Relaxed structures from a DFT study of a Si vacancy near the interface of SiO2 on the polar faces of 4H-SiC

They can include metastable forms and reference structures, such as a clean host or a free molecule. Learned potentials proposed many of the starting structures, and made any amorphous part.

A periodic cell (C182H16O126Si239, charge -2, net moment 2 μB), relaxed in HSE06:
563
Lattice="10.6704 11.089 0 -11.524 11.089 0 -0.8096 0.6209 25.9901" pbc="T T T"
C 4.061 4.635 0.514
C 3.635 15.72 0.514
C -7.926 7.621 0.631
C 3.167 7.625 0.639
C 0.971 5.301 0.735
C -4.941 6.862 0.714
C 6.153 6.863 0.708
C -2.825 9.032 0.716
C 8.274 9.032 0.703
C -3.56 12.136 0.748
C 7.539 12.136 0.74
C -6.588 12.721 0.66
C 4.512 12.721 0.661
C 0.546 16.387 0.728
C 1.89 2.385 0.762
C -1.08 3.054 0.797
C -1.912 6.067 0.818
C 0.182 8.29 0.819
C -5.792 9.817 0.795
C 5.304 9.816 0.787
C -8.779 10.56 0.767
C 2.318 10.561 0.775
C -0.673 11.203 0.783
C 10.425 11.202 0.77
C 1.462 13.469 0.776
C -1.508 14.142 0.805
C -4.491 14.98 0.793
C 6.608 14.978 0.793
C -2.339 17.157 0.811
C -0.244 19.379 0.802
Si 2.752 5.851 1.187
Si 2.327 16.941 1.185
Si -6.224 8.086 1.349
Si 4.877 8.087 1.346
Si -4.066 10.327 1.29
Si 7.035 10.324 1.283
Si -7.898 13.985 1.25
Si 3.204 13.985 1.25
Si -5.787 16.22 1.309
Si 5.312 16.216 1.309
Si 0.611 3.578 1.4
Si -2.357 4.317 1.406
Si -3.244 7.32 1.363
Si 1.895 8.819 1.359
Si -1.117 9.5 1.394
Si -7.067 11.041 1.381
Si 4.038 11.041 1.378
Si -10.065 11.755 1.392
Si 1.034 11.752 1.399
Si -4.928 13.266 1.369
Si 6.176 13.262 1.37
Si 0.183 14.671 1.403
Si -2.786 15.414 1.408
Si -0.648 17.676 1.44
Si -3.671 18.413 1.356
Si 1.467 19.904 1.355
Si -1.539 20.589 1.393
Si -0.226 6.583 1.451
Si -1.892 12.457 1.516
Si 9.211 12.453 1.509
C 2.752 5.844 3.133
C 2.329 16.928 3.13
C -3.22 7.319 3.241
C -6.218 8.071 3.225
C 4.877 8.073 3.225
C 1.905 8.806 3.242
C -4.064 10.313 3.202
C 7.035 10.309 3.188
C -10.058 11.766 3.249
C -4.93 13.241 3.249
C -7.902 13.987 3.17
C 3.198 13.984 3.172
C -5.795 16.203 3.203
C 5.304 16.198 3.204
C -3.651 18.411 3.226
C 1.482 19.884 3.22
C 0.621 3.611 3.272
C -2.359 4.355 3.273
C -0.221 6.572 3.3
C -1.099 9.522 3.27
C -7.066 11.035 3.252
C 4.037 11.035 3.251
C 1.043 11.757 3.273
C -1.922 12.479 3.346
C 9.182 12.478 3.331
C 6.172 13.236 3.25
C 0.195 14.698 3.274
C -2.787 15.45 3.275
C -0.64 17.658 3.28
C -1.516 20.61 3.264
Si 2.342 4.123 3.83
Si 4.449 6.342 3.832
Si -4.508 8.57 3.845
Si 6.599 8.574 3.842
Si 1.918 15.216 3.83
Si 4.022 17.43 3.832
Si 0.215 1.887 3.929
Si -0.649 4.841 3.902
Si -3.657 5.592 3.863
Si 1.498 7.071 3.86
Si -1.516 7.803 3.897
Si -7.504 9.304 3.885
Si 3.609 9.307 3.875
Si 0.618 10.026 3.89
Si 8.74 10.742 3.907
Si -2.374 10.752 3.91
Si -5.361 11.518 3.873
Si 5.754 11.511 3.875
Si -8.352 12.263 3.876
Si 2.761 12.267 3.867
Si -0.215 12.987 3.932
Si -3.227 13.728 3.902
Si 7.882 13.713 3.905
Si -6.217 14.479 3.853
Si 4.888 14.472 3.854
Si -1.075 15.943 3.905
Si -4.084 16.694 3.866
Si 1.071 18.168 3.856
Si -1.935 18.9 3.888
Si 0.208 21.119 3.928
C 2.346 4.13 5.738
C 4.451 6.345 5.733
C -4.495 8.564 5.74
C 6.582 8.565 5.74
C -10.325 10.073 5.703
C 8.588 10.877 5.724
C -6.208 14.477 5.749
C 4.89 14.467 5.75
C 1.922 15.213 5.738
C 4.033 17.429 5.732
C 1.077 18.161 5.745
C -1.987 18.712 5.705
C 0.208 1.901 5.797
C -0.651 4.851 5.777
C -3.653 5.599 5.751
C 1.494 7.074 5.752
C -1.508 7.807 5.776
C -7.463 9.288 5.77
C 3.603 9.304 5.766
C 0.621 10.029 5.781
C -2.373 10.756 5.786
C -5.353 11.507 5.76
C 5.728 11.503 5.763
C -8.328 12.287 5.769
C 2.753 12.262 5.766
C -0.225 12.983 5.802
C -3.227 13.725 5.778
C 7.874 13.731 5.78
C -1.071 15.93 5.778
C -4.093 16.684 5.754
Si 0.644 3.619 6.382
Si -2.367 4.362 6.377
Si 2.763 5.842 6.385
Si -0.214 6.576 6.374
Si -3.229 7.328 6.365
Si -6.205 8.067 6.373
Si 4.885 8.067 6.375
Si 1.907 8.797 6.393
Si -1.088 9.532 6.402
Si -4.085 10.279 6.397
Si 7.015 10.267 6.418
Si -7.073 11.023 6.386
Si 4.032 11.026 6.396
Si -10.052 11.71 6.387
Si 1.054 11.757 6.407
Si -1.947 12.488 6.389
Si 9.172 12.475 6.4
Si -4.941 13.229 6.379
Si 6.167 13.22 6.38
Si -7.907 13.983 6.389
Si 3.189 13.982 6.389
Si 0.218 14.718 6.384
Si -2.793 15.461 6.375
Si -5.795 16.201 6.365
Si 5.304 16.199 6.362
Si 2.335 16.941 6.381
Si -0.628 17.683 6.381
Si -3.662 18.431 6.381
Si 1.45 19.92 6.373
C -0.211 6.583 8.249
C -3.234 7.334 8.24
C -5.802 16.203 8.247
C 5.301 16.201 8.245
C -3.671 18.423 8.249
C 0.645 3.628 8.26
C -2.365 4.36 8.255
C 2.758 5.843 8.283
C -6.209 8.062 8.268
C 4.882 8.065 8.27
C -9.195 8.798 8.276
C 1.905 8.798 8.283
C -1.087 9.537 8.285
C -4.084 10.281 8.289
C 7.004 10.278 8.301
C -7.066 11.021 8.287
C 4.03 11.021 8.292
C -10.049 11.757 8.29
C 1.051 11.76 8.295
C -1.948 12.482 8.26
C 9.15 12.482 8.266
C -4.945 13.218 8.261
C 6.155 13.214 8.263
C -7.912 13.978 8.289
C 3.187 13.975 8.287
C 0.22 14.718 8.261
C -2.794 15.45 8.253
C 2.333 16.932 8.28
C -0.637 17.672 8.251
C -1.536 20.622 8.42
Si -1.055 3.096 8.849
Si -1.935 6.114 8.824
Si -1.484 14.201 8.846
Si 6.566 14.944 8.833
Si -4.533 14.951 8.833
Si -2.359 17.219 8.821
Si 1.053 5.341 8.909
Si -4.936 6.832 8.887
Si -7.922 7.577 8.906
Si 3.189 7.565 8.916
Si 0.197 8.3 8.9
Si -2.804 9.047 8.901
Si -5.796 9.785 8.916
Si 5.312 9.785 8.925
Si -8.782 10.519 8.904
Si 2.331 10.524 8.916
Si -0.666 11.269 8.907
Si -3.653 12.009 8.912
Si 7.455 11.999 8.913
Si -6.647 12.738 8.934
Si 4.458 12.74 8.938
Si -9.62 13.474 8.915
Si 1.483 13.493 8.923
Si -7.492 15.695 8.917
Si 3.605 15.701 8.914
Si 0.622 16.446 8.907
Si -5.356 17.923 8.89
Si -0.265 19.427 8.873
Si -3.195 20.147 8.897
Si -1.103 22.308 8.883
C -1.045 3.098 10.71
C -1.935 6.122 10.672
C -1.473 14.184 10.708
C -4.542 14.938 10.684
C 6.556 14.936 10.685
C -2.363 17.214 10.674
C 1.051 5.343 10.819
C -4.931 6.829 10.784
C -7.902 7.567 10.818
C 3.189 7.567 10.822
C 0.192 8.296 10.791
C -2.804 9.046 10.796
C -5.79 9.784 10.824
C 5.3 9.784 10.831
C -8.773 10.524 10.803
C 2.323 10.524 10.805
C -11.763 11.294 10.808
C -0.67 11.275 10.798
C -3.648 12.013 10.824
C 7.451 12.009 10.829
C -9.616 13.5 10.828
C 1.481 13.497 10.83
C -7.488 15.697 10.825
C 3.612 15.697 10.822
C 0.626 16.428 10.819
C -5.366 17.916 10.789
C -0.22 19.37 10.798
C -3.26 20.126 10.818
C -6.646 12.739 10.867
C 4.452 12.739 10.868
Si -2.364 4.353 11.087
Si -2.792 15.451 11.086
Si -1.516 20.631 11.348
Si -1.504 1.423 11.448
Si 0.603 3.618 11.45
Si -5.326 5.092 11.383
Si 2.763 5.842 11.449
Si -0.259 6.56 11.392
Si -3.217 7.299 11.382
Si -9.207 8.795 11.412
Si 1.895 8.799 11.415
Si -1.086 9.543 11.39
Si -4.082 10.281 11.433
Si 7.017 10.274 11.442
Si -10.061 11.764 11.402
Si 1.043 11.765 11.404
Si -1.94 12.518 11.447
Si 6.182 13.249 11.445
Si -4.923 13.255 11.444
Si -5.756 16.182 11.384
Si 2.336 16.935 11.445
Si -0.681 17.658 11.39
Si -3.648 18.394 11.388
Si -6.2 8.06 11.455
Si 4.899 8.06 11.461
Si -7.084 10.997 11.472
Si 4.019 10.998 11.477
Si -7.928 13.989 11.493
Si 3.174 13.991 11.494
Si 0.176 14.713 11.45
C -2.361 4.339 12.811
C -2.788 15.426 12.811
C -1.511 20.646 13.248
C -5.282 5.082 13.265
C -0.287 6.531 13.294
C -3.198 7.269 13.279
C -9.218 8.797 13.293
C 1.875 8.795 13.291
C -1.083 9.557 13.261
C -4.08 10.28 13.324
C 7.013 10.283 13.335
C -10.047 11.767 13.266
C 1.046 11.766 13.264
C -5.709 16.168 13.267
C -0.715 17.616 13.297
C -3.627 18.351 13.288
C -1.519 1.455 13.433
C 0.561 3.625 13.409
C 2.782 5.857 13.356
C -6.18 8.055 13.403
C 4.916 8.054 13.407
C -7.079 10.98 13.401
C 4.016 10.981 13.404
C -1.944 12.54 13.425
C -4.906 13.266 13.378
C 6.191 13.268 13.38
C 0.135 14.714 13.407
C 2.356 16.947 13.353
C -7.944 14.009 13.461
C 3.153 14.011 13.459
Si -0.906 4.79 13.837
Si -3.461 5.436 13.785
Si -1.504 7.812 13.838
Si -1.334 15.883 13.838
Si -3.887 16.524 13.788
Si -1.929 18.907 13.832
Si -2.743 2.879 13.867
Si -6.546 6.298 13.913
Si 4.553 6.297 13.915
Si 1.419 7.069 13.888
Si -10.487 10.044 13.871
Si 0.615 10.045 13.877
Si -2.371 10.775 13.92
Si 8.731 10.772 13.918
Si -3.171 13.97 13.866
Si 0.99 18.162 13.886
Si 0.221 1.87 13.987
Si 2.244 4.194 14.034
Si -4.437 8.526 13.951
Si 6.664 8.526 13.957
Si -7.546 9.216 14.027
Si 3.554 9.215 14.027
Si -5.359 11.519 13.957
Si 5.742 11.519 13.962
Si -8.367 12.234 13.957
Si 2.732 12.237 13.957
Si -0.207 12.963 13.986
Si -6.179 14.502 13.953
Si 4.92 14.504 13.952
Si 1.817 15.287 14.033
C -2.381 4.409 15.127
C -2.807 15.487 15.128
H 1.26 7.14 15.336
H 0.839 18.226 15.335
O -6.31 6.162 15.546
O 4.785 6.159 15.548
O -1.559 7.943 15.47
O -10.43 10.21 15.522
O 0.666 10.212 15.524
O -1.983 19.032 15.468
O -4.108 8.561 15.585
O 6.991 8.561 15.592
O 3.32 8.941 15.65
O -2.364 10.512 15.554
O 8.736 10.512 15.555
O -5.458 11.535 15.579
O 5.624 11.541 15.582
O -8.572 12.115 15.591
O 2.519 12.12 15.589
O -6.017 14.714 15.588
O 5.079 14.717 15.587
O 0.424 1.656 15.653
O 1.992 4.486 15.655
O -7.766 8.941 15.652
O -0.008 12.744 15.651
O 1.566 15.572 15.655
Si -2.612 9.002 16.113
Si -3.034 20.09 16.112
H -2.398 4.451 16.212
Si -9.998 11.628 16.206
Si 1.096 11.632 16.209
H -2.824 15.524 16.213
Si -6.344 16 16.509
Si 4.752 16.003 16.509
H -0.708 1.752 17.07
Si 2.398 5.136 17.087
O 2.44 6.751 17.092
Si -8.025 8.247 17.104
Si 3.07 8.247 17.105
Si -5.314 11.843 17.139
Si 5.783 11.847 17.14
H -1.137 12.849 17.075
Si 1.971 16.225 17.085
O 2.014 17.839 17.091
O -4.084 12.867 17.332
O 7.015 12.87 17.328
O -7.647 15.661 17.404
O 3.449 15.662 17.403
O -4.834 5.275 17.648
O -5.26 16.363 17.647
O -2.351 8.946 17.683
O -6.645 12.559 17.737
O 4.453 12.563 17.741
O -2.773 20.033 17.684
O -6.573 8.189 17.8
O 4.525 8.193 17.795
O -9.878 11.489 17.811
O 1.217 11.491 17.812
O -1.083 1.555 17.938
O -5.046 10.414 17.866
O 6.053 10.418 17.866
O -1.512 12.642 17.94
O -9.021 9.093 18.062
O 2.074 9.095 18.062
O 1.505 4.595 18.323
O 1.078 15.683 18.322
Si -2.921 13.247 18.384
Si 8.177 13.248 18.38
O -2.39 3.781 18.514
O -2.817 14.868 18.516
Si -5.531 9.075 18.639
Si 5.569 9.077 18.636
O -2.159 6.482 18.709
O -2.586 17.57 18.712
Si -2.715 7.991 18.927
Si -9.623 10.32 18.928
Si 1.474 10.321 18.93
Si -3.14 19.081 18.926
O -4.324 8.08 19.041
O -4.751 19.169 19.038
Si -6.982 13.31 19.135
Si 4.115 13.313 19.139
Si -5.232 5.043 19.24
Si -5.658 16.129 19.239
O -8.542 13.698 19.275
O 2.553 13.696 19.274
O -6.055 14.578 19.415
O 5.038 14.582 19.421
Si -2.413 5.076 19.485
Si -2.841 16.164 19.487
Si 1.88 3.718 19.646
Si 1.452 14.807 19.645
H -6.277 5.946 19.712
O 0.067 10.022 19.656
H -6.705 17.03 19.711
O -0.358 21.109 19.656
O -3.346 12.548 19.78
O 7.751 12.548 19.776
O -6.238 9.558 19.994
O 4.856 9.559 19.989
O -3.89 5.233 20.126
O -4.318 16.32 20.128
O 0.522 3.018 20.181
O -8.588 10.662 20.151
O 2.507 10.663 20.151
O 0.094 14.107 20.18
O -2.052 8.598 20.254
O -6.569 12.255 20.276
O 4.525 12.257 20.279
O -2.48 19.686 20.255
O -1.323 4.856 20.648
Si -7.043 10.771 20.668
Si 4.054 10.77 20.666
O -1.752 15.942 20.652
Si -1.007 9.687 20.814
Si -1.433 20.775 20.814
O 2.433 4.66 20.873
O 2.007 15.747 20.871
Si -0.518 3.603 21.29
O -1.85 10.975 21.31
O 9.247 10.976 21.307
Si -2.849 12.252 21.281
Si 8.247 12.252 21.278
Si -0.944 14.691 21.291
O -1.555 2.46 21.728
O -1.978 13.547 21.733
O 1.054 6.695 21.765
O 0.63 17.781 21.761
O -0.241 9.006 22.067
O -0.668 20.093 22.066
Si 1.658 5.245 22.178
O -6.58 10.693 22.217
O 4.516 10.688 22.215
O -4.175 12.028 22.202
O 6.919 12.028 22.196
Si 1.233 16.333 22.177
O 0.415 4.216 22.482
O -0.009 15.303 22.482
Si 0.197 7.631 22.769
Si -0.227 18.718 22.767
Si -5.473 11.535 23.069
Si 5.624 11.532 23.065
O -1.122 6.789 23.224
O -1.545 17.872 23.221
O 2.536 5.492 23.51
O 2.115 16.578 23.508
O -6.295 12.667 23.842
O 4.796 12.661 23.837
O 1.151 7.921 24.046
O 0.73 19.004 24.041
O -2.257 4.46 24.12
O -2.685 15.544 24.122
O -7.408 14.789 24.241
O 3.694 14.788 24.241
O -1.343 2.031 24.33
O -6.023 5.997 24.324
O -7.158 8.19 24.28
O 3.931 8.187 24.283
O -4.422 8.251 24.305
O -8.722 10.114 24.343
O 2.374 10.117 24.35
O -4.928 10.653 24.292
O 6.168 10.652 24.288
O -11.096 11.256 24.344
O -1.767 13.12 24.34
O -6.453 17.087 24.319
O -4.854 19.34 24.296
O -2.815 21.471 24.345
O -2.386 10.381 24.361
O 0 11.255 24.355
O -8.888 12.666 24.377
O 2.206 12.67 24.385
Si -1.504 5.875 24.497
Si -1.929 16.961 24.494
Si -7.845 16.263 24.624
Si 3.255 16.261 24.624
Si -5.781 7.517 24.842
Si 5.314 7.518 24.838
Si -8.654 8.563 24.781
Si 2.439 8.565 24.785
Si 7.316 9.677 24.848
Si -7.442 13.293 24.77
Si 3.658 13.293 24.77
Si -3.784 9.678 24.855
Si -9.598 11.322 24.923
Si 1.5 11.325 24.928
Si -1.464 11.631 24.916
Si 9.633 11.629 24.907
Si -2.296 3.122 25.07
Si -2.724 14.211 25.077
O -0.094 5.677 25.311
O -0.52 16.752 25.305
O -2.545 6.759 25.374
O -4.073 13.232 25.361
O 7.019 13.239 25.353
O -2.974 17.842 25.366
H 1.002 3.027 25.658
H -0.648 8.867 25.715
H -6.633 10.449 25.693
H 4.458 10.447 25.686
H 0.571 14.098 25.673
H -5.269 15.588 25.689
H 5.829 15.583 25.69
H -1.077 19.96 25.699
